Relaxed structures from a DFT study of interstitial O in amorphous In-Ga-Zn oxide (In:Ga:Zn = 1:1:4)

They can include metastable forms and reference structures, such as a clean host or a free molecule. Learned potentials proposed many of the starting structures, and made any amorphous part.

A periodic cell (Ga12In12O85Zn48), relaxed in r2SCAN:
157
Lattice="12.4919 0 0 0 12.4919 0 0 0 12.4919" pbc="T T T"
Ga 2.498 2.066 0.086
O 3.013 4.632 0.139
Zn 0.597 6.995 0.067
Zn 5.387 10.831 0.238
O 1.921 0.324 0.259
O 9.624 5.922 0.292
In 7.437 6.314 0.344
O 5.638 0.266 0.39
Zn 3.881 6.398 0.368
O 5.395 7.519 0.361
O 6.383 4.552 0.451
O 11.302 0.942 0.756
O 8.493 2.163 0.791
O 9.634 9.03 0.92
O 8.446 11.799 1.03
Zn 11.604 9.617 1.351
Zn 2.744 11.341 1.362
Ga 7.335 3.365 1.517
Zn 0.372 0.26 1.557
O 3.291 2.406 1.762
O 0.831 10.817 1.791
Zn 4.964 1.183 1.945
Ga 3.126 4.232 1.931
In 9.663 0.808 1.971
Zn 10.171 5.259 2.033
O 0.281 6.723 1.991
O 7.34 7.357 2.145
Zn 5.57 8.328 2.114
O 5.695 10.263 2.091
O 3.842 5.949 2.352
Ga 8.907 8.297 2.457
Zn 7.461 11.105 2.512
O 6.06 2.599 2.624
O 8.354 4.473 2.599
O 3.622 12.406 2.741
O 0.727 1.464 3.139
In 1.964 6.665 3.149
O 9.815 6.874 3.091
O 10.734 11.863 3.095
O 1.785 4.42 3.19
O 11.614 9.164 3.264
O 2.202 8.748 3.415
Ga 0.819 9.921 3.433
Zn 0.172 3.309 3.458
O 11.041 4.29 3.524
O 8.42 9.715 3.534
Zn 2.662 1.411 3.638
Zn 11.613 7.211 3.556
Zn 4.947 11.316 3.622
Zn 7.725 5.969 3.676
O 9.081 1.682 3.79
O 6.647 12.323 3.804
O 5.112 8.238 4.04
Zn 12.09 0.205 4.134
Zn 9.264 3.538 4.115
Zn 4.803 6.318 4.147
Zn 10.196 10.354 4.12
Ga 5.786 3.281 4.327
O 6.117 5.054 4.479
O 3.986 2.893 4.679
Zn 6.863 8.928 4.7
Ga 7.745 0.881 4.817
O 0.672 11.08 4.814
Zn 3.47 8.906 4.899
O 2.978 6.304 4.96
O 7.777 7.33 4.997
Zn 2.496 4.255 5.111
O 3.98 10.807 5.254
O 6.952 2.427 5.495
O 0.484 3.682 5.507
O 11.754 6.914 5.489
O 2.361 0.999 5.618
O 9.148 4.729 5.741
In 11.255 4.865 5.88
Zn 2.248 11.577 5.864
O 11.79 0.688 5.963
O 10.422 9.92 6.041
O 8.788 0.038 6.12
O 6.836 10.185 6.1
Zn 3.985 1.774 6.32
Zn 0.764 1.92 6.255
O 2.546 8.469 6.538
Ga 10.959 8.186 6.6
Ga 5.311 11.012 6.559
Zn 11.899 11.156 6.589
In 7.943 6.379 6.72
O 5.289 0.342 6.814
Ga 2.85 6.654 6.85
Zn 8.575 10.695 6.78
Ga 10.206 0.908 6.935
Zn 8.102 3.322 6.943
O 2.858 4.715 6.988
O 10.074 2.694 7.236
O 9.603 7.4 7.526
O 1.173 11.146 7.5
O 6.877 4.805 7.638
O 4.423 6.617 7.842
Zn 4.855 4.589 7.863
O 11.918 4.944 8.034
O 4.602 10.167 8.045
O 1.336 2.394 8.141
O 4.531 2.589 8.092
Zn 1.331 4.442 8.124
O 12.015 8.56 8.102
Ga 5.96 1.344 8.243
In 1.552 9.164 8.205
O 10.876 12.161 8.176
O 7.634 1.964 8.326
Zn 5.258 8.346 8.349
O 7.077 7.57 8.405
O 1.71 6.949 8.629
Zn 11.124 3.271 8.736
O 8.325 10.401 8.686
O 0.155 1.895 8.906
Zn 0.54 12.405 8.863
Zn 3.875 11.61 8.975
In 12.094 6.725 9.247
In 8.888 8.437 9.323
Zn 2.988 2.405 9.444
O 5.587 0.007 9.544
O 2.569 0.281 9.567
In 7.049 5.758 9.601
Zn 9.813 11.578 9.631
O 2.372 4.399 9.772
In 3.376 6.311 9.885
Zn 7.14 11.379 9.912
O 5.14 5.096 10.095
In 8.415 2.425 10.235
O 8.595 4.535 10.161
O 10.271 7.103 10.22
O 4.382 8.226 10.153
O 1.489 9.851 10.203
O 10.53 2.826 10.524
O 8.532 0.234 10.64
O 10.035 9.957 10.733
O 12.383 12.046 10.71
Zn 12.048 10.055 10.872
O 7.575 7.34 11.014
Zn 10.222 5.095 11.07
Zn 1.963 11.702 11.123
Zn 5.141 0.972 11.158
O 6.569 2.319 11.163
O 12.298 5.682 11.165
Zn 5.968 8.48 11.234
O 3.782 2.313 11.272
Zn 2.911 8.972 11.302
In 11.878 1.506 11.383
Zn 1.357 4.524 11.424
Zn 5.244 3.762 11.512
O 6.833 10.224 11.497
O 2.404 7.159 11.769
O 0.899 2.768 12.036
Zn 10.324 7.724 12.069
Zn 8.765 10.387 12.219
O 3.49 10.556 12.233
O 12.107 8.663 12.253
Zn 7.535 0.704 12.379

A periodic cell (Ga12In12O85Zn48), relaxed in HSE06:
157
Lattice="12.4919 0 0 0 12.4919 0 0 0 12.4919" pbc="T T T"
Ga 2.496 2.087 0.073
Zn 0.605 7.011 0.067
O 2.944 4.649 0.157
Zn 5.386 10.842 0.24
O 1.928 0.344 0.265
O 9.605 5.937 0.291
O 5.644 0.274 0.381
O 6.408 4.542 0.449
In 7.424 6.312 0.351
Zn 3.856 6.404 0.374
O 5.39 7.505 0.372
O 11.3 0.949 0.764
O 8.498 2.154 0.815
O 9.627 9.034 0.921
O 8.451 11.8 1.041
Zn 11.599 9.623 1.353
Zn 2.738 11.353 1.359
Ga 7.343 3.358 1.529
Zn 0.38 0.281 1.558
O 3.279 2.426 1.75
O 0.832 10.83 1.8
Zn 4.946 1.203 1.918
Ga 3.092 4.242 1.932
In 9.667 0.8 1.976
Zn 10.15 5.262 2.034
O 0.308 6.733 2.001
O 7.34 7.351 2.141
Zn 5.574 8.336 2.115
O 5.693 10.27 2.092
O 3.821 5.95 2.351
Ga 8.903 8.291 2.447
Zn 7.463 11.099 2.521
O 6.061 2.593 2.62
O 8.354 4.466 2.61
O 3.627 12.421 2.736
O 9.815 6.88 3.084
O 10.73 11.867 3.103
O 0.719 1.469 3.151
O 1.782 4.431 3.209
In 1.973 6.677 3.159
O 11.619 9.167 3.259
O 2.19 8.751 3.429
Ga 0.816 9.928 3.432
Zn 0.173 3.321 3.469
O 11.043 4.299 3.522
Zn 11.609 7.216 3.545
O 8.422 9.698 3.532
Zn 2.656 1.41 3.641
Zn 4.952 11.34 3.622
Zn 7.706 5.963 3.674
O 9.09 1.678 3.787
O 6.664 12.312 3.822
O 5.114 8.235 4.042
Zn 12.087 0.202 4.144
Zn 9.283 3.536 4.117
Zn 4.793 6.319 4.145
Zn 10.197 10.345 4.116
Ga 5.784 3.271 4.319
O 6.098 5.041 4.453
O 3.989 2.89 4.683
Zn 6.873 8.91 4.71
Ga 7.759 0.883 4.815
O 0.669 11.077 4.814
Zn 3.469 8.908 4.901
O 2.974 6.316 4.965
O 7.76 7.302 5.013
Zn 2.501 4.264 5.115
O 3.981 10.809 5.251
O 6.956 2.424 5.482
O 0.472 3.69 5.518
O 11.748 6.918 5.485
O 2.356 0.999 5.622
O 9.176 4.724 5.758
In 11.266 4.884 5.878
Zn 2.24 11.578 5.862
O 11.788 0.688 5.971
O 10.431 9.915 6.04
O 8.79 0.038 6.123
O 6.833 10.183 6.097
Zn 3.985 1.768 6.318
Zn 0.761 1.924 6.253
Ga 10.962 8.187 6.598
O 2.56 8.468 6.556
Ga 5.309 11.004 6.555
Zn 11.899 11.16 6.597
In 7.969 6.368 6.728
O 5.269 0.329 6.831
Zn 8.568 10.698 6.782
Ga 10.207 0.896 6.943
Zn 8.099 3.313 6.945
Ga 2.856 6.657 6.858
O 2.858 4.727 6.985
O 10.053 2.668 7.257
O 9.6 7.416 7.517
O 1.174 11.133 7.503
O 6.89 4.813 7.635
Zn 4.864 4.592 7.87
O 4.423 6.612 7.851
O 11.918 4.945 8.036
O 4.616 10.164 8.043
O 1.33 2.397 8.145
O 4.532 2.589 8.091
Zn 1.338 4.446 8.124
O 12.023 8.534 8.097
Ga 5.948 1.338 8.244
In 1.541 9.154 8.199
O 10.873 12.149 8.177
O 7.613 1.961 8.328
O 7.093 7.556 8.416
Zn 5.266 8.338 8.354
O 1.71 6.946 8.63
Zn 11.128 3.259 8.729
O 8.322 10.386 8.689
O 0.174 1.895 8.874
Zn 0.558 12.402 8.872
Zn 3.894 11.612 8.973
In 12.097 6.717 9.244
In 8.89 8.433 9.31
Zn 2.99 2.413 9.446
O 5.591 0.01 9.55
O 2.578 0.276 9.571
In 7.062 5.751 9.598
Zn 9.804 11.565 9.627
O 2.379 4.415 9.771
In 3.379 6.314 9.879
Zn 7.137 11.37 9.921
O 8.605 4.521 10.133
O 5.154 5.108 10.094
In 8.423 2.41 10.209
O 10.272 7.114 10.203
O 4.392 8.214 10.154
O 1.49 9.85 10.184
O 10.52 2.768 10.5
O 8.527 0.221 10.637
O 10.033 9.948 10.732
O 12.389 12.05 10.717
Zn 12.052 10.053 10.867
O 7.573 7.31 11.021
Zn 10.191 5.137 11.063
Zn 1.968 11.714 11.131
Zn 5.151 0.988 11.157
O 6.598 2.314 11.157
O 12.287 5.698 11.159
Zn 5.974 8.456 11.245
O 3.794 2.333 11.276
Zn 2.917 8.982 11.279
In 11.861 1.492 11.392
Zn 1.334 4.522 11.408
Zn 5.292 3.76 11.489
O 6.824 10.211 11.5
O 2.408 7.168 11.754
O 0.894 2.749 11.989
Zn 10.315 7.745 12.055
Zn 8.755 10.389 12.219
O 3.485 10.564 12.23
O 12.102 8.67 12.258
Zn 7.55 0.709 12.384

A periodic cell (Ga12In12O85Zn48, charge -1, net moment 1 μB), relaxed in r2SCAN:
157
Lattice="12.4919 0 0 0 12.4919 0 0 0 12.4919" pbc="T T T"
Ga 2.496 2.029 0.104
Zn 0.572 7.003 0.062
O 2.879 4.637 0.156
Zn 5.3 10.848 0.228
O 1.935 0.265 0.284
O 9.593 5.961 0.291
O 5.387 7.44 0.338
O 6.383 4.529 0.42
In 7.396 6.323 0.354
Zn 3.809 6.397 0.361
O 3.542 9.884 0.432
O 5.684 0.267 0.493
O 11.272 0.939 0.787
O 8.492 2.201 0.826
O 9.612 9.055 0.922
O 8.461 11.837 1.028
Zn 11.573 9.631 1.357
Zn 2.685 11.282 1.413
Ga 7.303 3.378 1.545
Zn 0.372 0.279 1.553
O 3.242 2.413 1.786
O 0.743 10.831 1.827
Ga 3.039 4.236 1.937
In 9.629 0.837 2.016
Zn 4.935 1.181 1.995
Zn 10.121 5.298 2.034
O 0.221 6.743 1.991
Zn 5.486 8.375 2.047
O 7.286 7.405 2.139
O 5.732 10.289 2.121
O 3.763 5.955 2.349
Ga 8.853 8.34 2.457
Zn 7.445 11.164 2.496
O 6.007 2.642 2.642
O 8.293 4.525 2.608
O 3.56 12.418 2.779
O 0.698 1.482 3.132
O 9.746 6.907 3.102
O 10.673 11.874 3.116
O 1.712 4.428 3.207
In 1.894 6.665 3.175
O 11.547 9.175 3.285
Zn 0.103 3.31 3.482
O 10.982 4.309 3.505
O 2.114 8.736 3.47
O 8.378 9.755 3.546
Ga 0.751 9.924 3.466
Zn 11.548 7.223 3.568
Zn 4.907 11.311 3.621
Zn 2.618 1.426 3.685
Zn 7.658 6.019 3.686
O 9.016 1.723 3.821
O 6.586 12.376 3.78
O 5.019 8.279 3.999
Zn 12.082 0.193 4.099
Zn 9.211 3.585 4.118
Zn 4.726 6.365 4.144
Zn 10.149 10.375 4.155
Ga 5.711 3.325 4.338
O 6.038 5.098 4.484
O 3.919 2.899 4.694
Zn 6.765 8.995 4.654
Ga 7.65 0.927 4.825
O 0.639 11.099 4.83
Zn 3.402 8.928 4.932
O 2.913 6.293 4.991
O 7.662 7.39 4.997
Zn 2.416 4.253 5.131
O 3.91 10.838 5.261
O 6.901 2.496 5.499
O 0.403 3.682 5.506
O 11.695 6.938 5.503
O 2.244 1.063 5.698
O 9.082 4.819 5.718
O 11.665 0.676 5.884
In 11.193 4.882 5.924
Zn 2.191 11.621 5.901
O 8.673 0.06 6.131
O 10.382 9.964 6.08
O 6.743 10.202 6.113
Zn 0.599 1.934 6.339
Zn 3.905 1.786 6.355
Ga 10.937 8.226 6.623
O 2.482 8.459 6.562
Ga 5.225 11.058 6.588
Zn 11.835 11.228 6.644
O 5.304 0.403 6.715
In 7.881 6.46 6.723
Zn 8.487 10.705 6.777
Ga 10.105 0.963 6.864
Zn 8.085 3.409 6.913
Ga 2.741 6.631 6.896
O 2.724 4.691 7.02
O 10.069 2.769 7.12
O 9.552 7.458 7.526
O 1.105 11.209 7.528
O 6.859 4.862 7.652
O 4.356 6.592 7.847
Zn 4.833 4.612 7.862
O 11.892 4.97 8.025
O 4.487 10.174 8.03
O 4.543 2.637 8.072
Zn 1.248 4.153 8.129
O 12.008 8.578 8.117
Ga 5.985 1.385 8.16
In 1.541 9.235 8.228
O 10.851 12.345 8.179
O 7.657 2.032 8.275
O 0.49 2.239 8.298
O 7.016 7.608 8.423
Zn 5.176 8.361 8.353
Zn 11.219 3.152 8.632
Zn 0.621 0.267 8.726
O 1.697 6.988 8.675
O 8.345 10.423 8.695
In 12.102 6.716 9.235
Zn 3.954 11.574 9.199
O 2.579 0.494 9.342
In 8.86 8.461 9.337
O 5.697 0.061 9.434
Zn 3.057 2.427 9.508
In 7.011 5.783 9.619
Zn 9.846 11.62 9.602
O 2.329 4.295 9.753
In 3.332 6.282 9.899
Zn 7.17 11.413 9.946
O 5.107 5.071 10.112
In 8.404 2.422 10.203
O 8.538 4.537 10.23
O 10.269 7.137 10.213
O 4.354 8.219 10.171
O 1.503 9.916 10.238
O 10.546 2.792 10.401
O 12.437 12.175 10.573
O 8.583 0.257 10.655
O 10.08 10.033 10.741
Zn 12.079 10.109 10.85
Zn 10.185 5.156 11.042
O 7.565 7.36 11.015
Zn 1.95 11.889 10.983
O 6.561 2.204 11.143
Zn 5.078 0.786 11.187
O 12.257 5.661 11.165
Zn 5.942 8.5 11.249
O 3.929 11.438 11.169
O 3.831 2.276 11.346
Zn 2.894 9.016 11.319
In 11.771 1.491 11.41
Zn 1.291 4.476 11.415
Zn 5.309 3.678 11.484
O 6.84 10.233 11.511
O 2.356 7.137 11.724
O 0.896 2.675 11.959
Zn 10.312 7.758 12.07
O 12.096 8.689 12.246
Zn 8.768 10.43 12.216
Zn 7.524 0.746 12.389

A periodic cell (Ga12In12O85Zn48, charge -1, net moment 1 μB), relaxed in HSE06:
157
Lattice="12.4919 0 0 0 12.4919 0 0 0 12.4919" pbc="T T T"
Ga 2.485 2.064 0.099
Zn 0.586 7.029 0.058
O 2.837 4.657 0.169
Zn 5.351 10.853 0.242
O 1.931 0.3 0.282
O 9.575 5.989 0.286
O 6.407 4.531 0.415
In 7.386 6.33 0.355
Zn 3.796 6.413 0.367
O 5.385 7.448 0.358
O 3.531 9.934 0.393
O 5.679 0.28 0.486
O 11.264 0.941 0.781
O 8.493 2.198 0.842
O 9.609 9.07 0.925
O 8.45 11.842 1.042
Zn 11.574 9.646 1.362
Zn 2.684 11.328 1.409
Ga 7.31 3.38 1.549
Zn 0.368 0.298 1.553
O 3.232 2.438 1.778
O 0.755 10.848 1.834
Ga 3.017 4.253 1.938
In 9.63 0.83 2.01
Zn 4.921 1.206 1.976
Zn 10.102 5.301 2.024
O 0.26 6.758 1.998
O 7.297 7.395 2.137
Zn 5.507 8.37 2.076
O 5.724 10.286 2.138
O 3.753 5.961 2.35
Ga 8.858 8.335 2.447
Zn 7.444 11.153 2.514
O 6.008 2.648 2.635
O 8.296 4.519 2.615
O 3.569 12.441 2.781
O 0.687 1.486 3.139
O 9.756 6.913 3.089
O 10.675 11.877 3.109
O 1.715 4.442 3.221
In 1.911 6.68 3.184
O 11.563 9.179 3.279
Zn 0.106 3.326 3.481
O 10.985 4.314 3.481
O 2.118 8.744 3.479
O 8.386 9.737 3.545
Ga 0.761 9.933 3.461
Zn 11.554 7.228 3.551
Zn 4.912 11.337 3.63
Zn 2.608 1.434 3.688
Zn 7.65 6.013 3.682
O 9.029 1.716 3.811
O 6.6 12.373 3.792
O 5.03 8.267 4.022
Zn 12.076 0.189 4.108
Zn 9.238 3.58 4.112
Zn 10.157 10.368 4.144
Zn 4.719 6.357 4.157
Ga 5.715 3.318 4.332
O 6.032 5.088 4.466
O 3.928 2.902 4.7
Zn 6.786 8.97 4.678
Ga 7.668 0.929 4.818
O 0.641 11.098 4.825
Zn 3.407 8.932 4.94
O 2.908 6.302 4.997
O 7.669 7.36 5.014
Zn 2.415 4.26 5.134
O 3.913 10.842 5.267
O 6.909 2.49 5.483
O 0.383 3.692 5.507
O 11.69 6.94 5.493
O 2.243 1.072 5.698
O 9.113 4.804 5.732
O 11.663 0.673 5.892
In 11.204 4.904 5.925
Zn 2.185 11.631 5.898
O 8.676 0.057 6.126
O 10.388 9.956 6.072
O 6.744 10.207 6.107
Zn 0.59 1.94 6.332
Zn 3.914 1.781 6.35
Ga 10.934 8.223 6.612
O 2.498 8.454 6.581
Ga 5.226 11.051 6.591
Zn 11.833 11.227 6.65
O 5.288 0.391 6.747
In 7.909 6.434 6.727
Zn 8.485 10.709 6.78
Ga 10.106 0.944 6.87
Zn 8.079 3.385 6.918
Ga 2.74 6.628 6.905
O 2.706 4.698 7.016
O 10.042 2.736 7.142
O 9.552 7.461 7.516
O 1.107 11.2 7.525
O 6.872 4.859 7.649
Zn 4.844 4.608 7.876
O 4.351 6.577 7.851
O 11.879 4.974 8.027
O 4.516 10.167 8.035
O 4.537 2.636 8.078
Zn 1.24 4.161 8.132
O 12.011 8.552 8.099
Ga 5.96 1.372 8.188
In 1.52 9.225 8.212
O 10.837 12.314 8.171
O 7.626 2.019 8.286
O 0.495 2.243 8.287
Zn 5.184 8.342 8.35
O 7.032 7.582 8.422
Zn 11.217 3.14 8.623
Zn 0.642 0.266 8.73
O 1.692 6.981 8.675
O 8.335 10.402 8.699
In 12.102 6.713 9.228
Zn 3.95 11.556 9.207
In 8.851 8.45 9.316
O 2.583 0.494 9.354
O 5.675 0.055 9.466
Zn 3.056 2.429 9.513
In 7.019 5.768 9.613
Zn 9.829 11.612 9.603
O 2.327 4.307 9.753
In 3.33 6.281 9.891
Zn 7.158 11.402 9.949
O 5.115 5.078 10.107
In 8.408 2.409 10.185
O 8.553 4.526 10.196
O 10.268 7.161 10.197
O 4.369 8.195 10.164
O 1.489 9.905 10.206
O 10.533 2.723 10.375
O 12.441 12.187 10.576
O 8.564 0.24 10.653
O 10.081 10.032 10.744
Zn 12.082 10.114 10.844
Zn 10.151 5.214 11.035
O 7.557 7.33 11.011
Zn 1.948 11.908 10.986
O 6.583 2.21 11.136
Zn 5.067 0.8 11.202
O 12.248 5.689 11.155
O 3.893 11.363 11.19
Zn 5.946 8.479 11.255
Zn 2.908 9.03 11.267
In 11.771 1.488 11.414
O 3.832 2.294 11.353
Zn 1.272 4.487 11.403
Zn 5.34 3.68 11.469
O 6.844 10.215 11.513
O 2.37 7.152 11.71
O 0.882 2.684 11.947
Zn 10.308 7.795 12.055
Zn 8.769 10.445 12.217
O 12.096 8.705 12.254
Zn 7.527 0.759 12.392

A periodic cell (Ga12In12O85Zn48, charge -2), relaxed in r2SCAN:
157
Lattice="12.4919 0 0 0 12.4919 0 0 0 12.4919" pbc="T T T"
Ga 2.515 1.984 0.106
Zn 0.594 7.018 0.057
O 2.843 4.646 0.155
Zn 5.233 10.827 0.228
O 1.992 0.209 0.309
O 9.573 5.968 0.292
O 5.388 7.396 0.288
O 6.401 4.517 0.394
Zn 3.778 6.404 0.35
In 7.353 6.351 0.378
O 5.677 0.254 0.491
O 3.623 9.614 0.75
O 11.311 0.933 0.799
O 8.5 2.206 0.824
O 9.599 9.063 0.918
O 8.491 11.861 1.013
Zn 11.563 9.621 1.363
Zn 2.731 11.162 1.427
Ga 7.307 3.382 1.539
Zn 0.42 0.261 1.553
O 3.237 2.416 1.785
O 0.741 10.812 1.832
Ga 3.013 4.236 1.926
Zn 5.167 8.512 1.912
In 9.651 0.855 2.011
Zn 4.933 1.17 1.991
Zn 10.099 5.319 2.038
O 0.206 6.747 1.988
O 7.228 7.443 2.141
O 5.795 10.331 2.164
O 3.73 5.962 2.335
Ga 8.803 8.353 2.439
Zn 7.48 11.202 2.489
O 6.001 2.645 2.627
O 8.273 4.541 2.613
O 3.558 12.414 2.783
O 0.7 1.486 3.134
O 9.712 6.929 3.105
O 10.664 11.886 3.131
O 1.701 4.425 3.211
In 1.869 6.661 3.189
O 11.526 9.181 3.291
Zn 0.089 3.311 3.486
O 10.975 4.327 3.502
O 8.384 9.771 3.546
Ga 0.726 9.932 3.482
Zn 11.521 7.23 3.563
O 2.046 8.712 3.553
Zn 4.931 11.339 3.626
Zn 2.622 1.414 3.689
Zn 7.598 6.057 3.65
O 9.044 1.75 3.821
O 6.608 12.421 3.77
O 4.944 8.31 3.928
Zn 12.077 0.206 4.101
Zn 9.194 3.619 4.126
Zn 4.718 6.401 4.104
Zn 10.14 10.379 4.162
Ga 5.704 3.328 4.323
O 6 5.105 4.454
Zn 6.705 9.02 4.544
O 3.919 2.888 4.693
Ga 7.672 0.955 4.821
O 0.633 11.117 4.838
O 2.91 6.282 4.997
O 7.558 7.402 4.992
Zn 3.387 8.945 4.952
Zn 2.423 4.25 5.131
O 3.908 10.856 5.26
O 6.923 2.531 5.48
O 0.397 3.684 5.503
O 11.691 6.942 5.5
O 2.244 1.065 5.711
O 9.084 4.846 5.729
O 11.666 0.686 5.889
In 11.193 4.886 5.935
Zn 2.191 11.622 5.916
O 6.741 10.206 6.048
O 8.677 0.069 6.129
O 10.392 9.972 6.088
Zn 0.601 1.941 6.346
Zn 3.91 1.784 6.363
Ga 10.951 8.235 6.63
O 2.503 8.457 6.595
Ga 5.24 11.068 6.573
O 5.331 0.416 6.692
In 7.869 6.488 6.71
Zn 8.47 10.698 6.75
Zn 11.841 11.239 6.66
Ga 10.107 0.972 6.868
Zn 8.091 3.433 6.917
Ga 2.748 6.621 6.901
O 2.726 4.678 7.022
O 10.078 2.783 7.112
O 9.547 7.478 7.512
O 1.111 11.194 7.541
O 6.865 4.878 7.65
Zn 4.839 4.612 7.886
O 4.359 6.587 7.856
O 11.895 4.97 8.032
O 4.516 10.172 8.006
O 4.561 2.637 8.071
Zn 1.257 4.15 8.143
O 12.024 8.572 8.123
Ga 6.003 1.383 8.155
O 10.853 12.355 8.182
O 7.675 2.039 8.261
O 0.486 2.246 8.3
Zn 5.179 8.362 8.348
In 1.565 9.226 8.269
O 7.021 7.612 8.428
Zn 11.219 3.153 8.639
Zn 0.669 0.271 8.738
O 1.699 6.965 8.674
O 8.346 10.422 8.675
In 12.115 6.711 9.246
Zn 3.988 11.546 9.219
O 2.593 0.506 9.329
In 8.866 8.466 9.336
O 5.726 0.058 9.411
Zn 3.068 2.42 9.514
In 7.027 5.781 9.624
Zn 9.849 11.608 9.589
O 2.344 4.293 9.76
In 3.338 6.304 9.919
Zn 7.175 11.407 9.948
O 5.118 5.063 10.105
In 8.418 2.405 10.199
O 8.568 4.525 10.193
O 10.277 7.135 10.208
O 4.364 8.232 10.167
O 1.528 9.874 10.28
O 10.557 2.755 10.401
O 12.476 12.15 10.578
O 8.601 0.243 10.653
O 10.089 10.025 10.729
Zn 12.103 10.099 10.857
Zn 10.178 5.171 11.048
O 7.588 7.356 11.013
Zn 2.014 11.861 10.981
O 6.576 2.174 11.127
Zn 5.037 0.713 11.183
O 12.255 5.646 11.171
Zn 5.961 8.503 11.233
O 3.945 11.326 11.15
In 11.784 1.454 11.403
O 3.851 2.261 11.354
Zn 1.282 4.447 11.411
Zn 3.016 9.113 11.437
Zn 5.337 3.648 11.462
O 6.854 10.229 11.512
O 2.359 7.172 11.708
O 0.922 2.628 11.939
Zn 10.295 7.757 12.072
Zn 8.766 10.437 12.208
O 12.078 8.679 12.253
Zn 7.508 0.749 12.387

A periodic cell (Ga12In12O85Zn48, charge -2), relaxed in HSE06:
157
Lattice="12.4919 0 0 0 12.4919 0 0 0 12.4919" pbc="T T T"
Ga 2.508 2.003 0.099
Zn 0.603 7.035 0.054
O 2.813 4.66 0.163
Zn 5.24 10.833 0.227
O 1.992 0.229 0.307
O 9.559 5.99 0.29
O 5.388 7.399 0.307
O 6.423 4.517 0.393
Zn 3.768 6.415 0.354
In 7.342 6.354 0.383
O 5.672 0.261 0.48
O 3.622 9.625 0.749
O 11.305 0.927 0.792
O 8.502 2.2 0.839
O 9.595 9.071 0.921
O 8.488 11.863 1.027
Zn 11.562 9.629 1.368
Zn 2.726 11.175 1.425
Ga 7.313 3.379 1.543
Zn 0.421 0.275 1.553
O 3.227 2.435 1.774
O 0.746 10.823 1.842
Ga 2.992 4.248 1.924
Zn 5.142 8.534 1.919
In 9.655 0.848 2.006
Zn 4.916 1.189 1.966
Zn 10.08 5.321 2.034
O 0.24 6.759 1.998
O 7.241 7.428 2.141
O 5.79 10.342 2.168
O 3.715 5.967 2.333
Ga 8.806 8.343 2.432
Zn 7.48 11.192 2.504
O 6.003 2.643 2.619
O 8.277 4.53 2.62
O 3.562 12.431 2.781
O 0.69 1.488 3.141
O 9.721 6.933 3.099
O 10.663 11.889 3.13
O 1.705 4.436 3.223
In 1.885 6.674 3.197
O 11.537 9.182 3.287
Zn 0.094 3.325 3.488
O 10.979 4.328 3.483
O 8.39 9.751 3.543
Ga 0.728 9.937 3.483
Zn 7.588 6.049 3.645
Zn 11.525 7.232 3.552
O 2.041 8.716 3.569
Zn 4.935 11.366 3.63
Zn 2.613 1.415 3.691
O 9.058 1.742 3.812
O 6.624 12.415 3.786
O 4.947 8.307 3.934
Zn 12.071 0.202 4.112
Zn 9.219 3.613 4.121
Zn 4.713 6.399 4.103
Zn 10.145 10.37 4.152
Ga 5.707 3.32 4.313
O 5.989 5.093 4.428
Zn 6.719 8.996 4.555
O 3.926 2.889 4.695
Ga 7.69 0.957 4.816
O 0.633 11.114 4.838
O 2.91 6.295 5
O 7.55 7.372 5.009
Zn 3.387 8.949 4.961
Zn 2.429 4.259 5.131
O 3.911 10.86 5.264
O 6.933 2.529 5.463
O 0.379 3.694 5.507
O 11.687 6.942 5.497
O 2.243 1.07 5.712
O 9.113 4.836 5.742
O 11.668 0.681 5.9
In 11.204 4.904 5.938
Zn 2.185 11.627 5.916
O 6.743 10.207 6.039
O 8.68 0.069 6.129
O 10.399 9.962 6.081
Zn 0.594 1.947 6.34
Zn 3.918 1.78 6.355
Ga 10.951 8.232 6.624
O 2.521 8.456 6.62
Ga 5.246 11.064 6.569
O 5.322 0.409 6.71
In 7.892 6.471 6.715
Zn 11.84 11.236 6.665
Zn 8.467 10.7 6.753
Ga 10.109 0.956 6.874
Zn 8.091 3.418 6.92
Ga 2.749 6.621 6.908
O 2.707 4.69 7.016
O 10.061 2.754 7.127
O 9.545 7.484 7.504
O 1.113 11.182 7.543
O 6.879 4.881 7.65
Zn 4.853 4.613 7.902
O 4.354 6.576 7.864
O 11.883 4.973 8.035
O 4.552 10.173 8.01
O 4.558 2.639 8.071
Zn 1.25 4.161 8.144
O 12.027 8.547 8.114
Ga 5.989 1.379 8.165
O 10.841 12.327 8.176
O 7.652 2.038 8.271
O 0.495 2.247 8.292
In 1.547 9.214 8.266
O 7.036 7.59 8.433
Zn 5.186 8.349 8.352
Zn 11.22 3.138 8.63
Zn 0.682 0.268 8.741
O 1.693 6.96 8.677
O 8.339 10.403 8.678
In 12.114 6.705 9.244
Zn 3.996 11.537 9.224
O 2.598 0.505 9.334
In 8.861 8.456 9.32
O 5.721 0.063 9.425
Zn 3.071 2.425 9.515
In 7.036 5.768 9.623
Zn 9.833 11.6 9.592
O 2.344 4.304 9.757
In 3.335 6.309 9.911
Zn 7.165 11.396 9.95
O 5.126 5.072 10.103
In 8.417 2.393 10.187
O 8.575 4.512 10.175
O 10.275 7.152 10.195
O 4.374 8.217 10.167
O 1.524 9.87 10.263
O 10.544 2.69 10.376
O 12.479 12.162 10.58
O 8.581 0.229 10.651
O 10.089 10.023 10.733
Zn 12.106 10.105 10.857
Zn 10.145 5.218 11.047
O 7.583 7.328 11.014
Zn 2.015 11.876 10.981
O 6.59 2.18 11.127
O 3.933 11.311 11.15
Zn 5.032 0.724 11.183
O 12.25 5.664 11.162
Zn 5.967 8.482 11.24
In 11.784 1.452 11.409
O 3.849 2.273 11.356
Zn 1.272 4.452 11.4
Zn 3.028 9.123 11.423
Zn 5.358 3.651 11.454
O 6.848 10.217 11.514
O 2.369 7.175 11.696
O 0.912 2.631 11.931
Zn 10.289 7.787 12.059
Zn 8.758 10.445 12.211
O 12.077 8.689 12.259
Zn 7.511 0.753 12.394
